Relaxed structures: I4/mcm Mo5Si3(101) on P63/mmc Ti2GaC(0001)

2 cells of Mo5Si3(101) on 12 of Ti2GaC(0001), with [010] along [1-210]; the film is strained by −1.8% and −4.6% in the plane and +2.7% along its normal. The learned potential PET-MAD placed the film on the substrate, for up to three pairs of terminations. DFT then relaxed up to 6 Å on each side of the interface, with the rest of the substrate held and the rest of the film rigid, and the same atoms of each slab alone.

The strained slab of I4/mcm Mo5Si3(101) alone (60 Mo and 36 Si atoms), relaxed in r2SCAN+rVV10:
96
Lattice="-4.5966 -7.9615 0 9.1931 -5.3077 0 0 0 25.6" pbc="T T F"
Mo 3.833 -8.112 6.526
Mo 1.535 -1.478 6.526
Mo -1.976 -5.048 7.048
Mo 4.919 -3.721 7.048
Si 1.436 -7.959 7.081
Si 8.331 -6.632 7.081
Si -1.932 -7.484 7.33
Si 4.963 -6.157 7.33
Mo 2.395 -10.228 7.493
Mo 0.097 -3.594 7.493
Mo 4.729 -12.378 7.655
Mo 2.43 -5.743 7.655
Si 4.89 -9.963 7.755
Si 2.592 -3.328 7.755
Mo -0.391 -9.435 7.886
Mo 6.504 -8.108 7.886
Mo 0.04 -6.363 8.436
Mo 6.935 -5.036 8.436
Mo 3.713 -7.966 9.035
Mo 1.414 -1.331 9.035
Si 1.014 -11.079 9.497
Si -1.284 -4.444 9.497
Mo -2.88 -6.271 9.683
Mo 4.015 -4.944 9.683
Mo 3.46 -10.688 9.789
Si -1.134 -8.063 9.843
Si 5.761 -6.736 9.843
Mo 1.161 -4.054 9.789
Mo 1.343 -8.674 10.003
Mo -0.956 -2.039 10.003
Si 4.386 -13.011 10.232
Si 2.088 -6.377 10.232
Mo 5.78 -9.124 10.648
Mo 3.481 -2.49 10.648
Mo -0.189 -6.222 11.325
Mo 6.706 -4.895 11.325
Si 3.48 -8.943 11.677
Si 1.182 -2.308 11.677
Mo -2.637 -7.98 11.949
Mo 4.258 -6.653 11.949
Mo 4.401 -11.249 12.081
Si -0.193 -8.603 12.084
Si 6.702 -7.276 12.084
Mo 2.102 -4.615 12.081
Mo 1.572 -10.411 12.217
Mo -0.727 -3.776 12.217
Si -2.333 -5.582 12.474
Si 4.562 -4.255 12.474
Mo 1.873 -7.42 12.868
Mo -0.425 -0.785 12.868
Mo 5.578 -9.005 13.542
Mo 3.279 -2.371 13.542
Si 2.893 -12.167 13.937
Si 0.595 -5.532 13.937
Mo -1.027 -7.327 14.186
Mo 5.868 -6 14.186
Mo 5.341 -11.793 14.311
Si 0.749 -9.137 14.304
Si 7.644 -7.81 14.304
Mo 3.043 -5.159 14.311
Mo 3.195 -9.768 14.442
Mo 0.897 -3.133 14.442
Si -2.945 -8.808 14.675
Si 3.949 -7.481 14.675
Mo -1.561 -4.888 15.093
Mo 5.334 -3.561 15.093
Mo 1.661 -7.297 15.767
Mo 8.556 -5.97 15.767
Si 5.356 -10.023 16.194
Si 3.058 -3.388 16.194
Mo -0.775 -9.065 16.37
Mo 6.12 -7.738 16.37
Si 1.704 -9.695 16.522
Si -0.594 -3.06 16.522
Mo -2.933 -7.078 16.559
Mo 3.962 -5.751 16.559
Mo 3.442 -11.488 16.652
Mo 1.143 -4.854 16.652
Si -0.473 -6.639 16.918
Si 6.421 -5.312 16.918
Mo 3.709 -8.479 17.338
Mo 1.41 -1.845 17.338
Mo -1.789 -4.719 17.951
Mo 5.106 -3.392 17.951
Mo 0.767 -8.438 18.438
Mo 7.662 -7.111 18.438
Si -4.463 -7.964 18.505
Si 2.432 -6.637 18.505
Mo 5.003 -10.851 18.74
Mo 2.704 -4.216 18.74
Mo -1.932 -7.5 18.752
Mo 4.963 -6.173 18.752
Si 2.591 -10.251 18.86
Si 0.292 -3.617 18.86
Si -1.222 -9.821 19.022
Si 5.673 -8.494 19.022
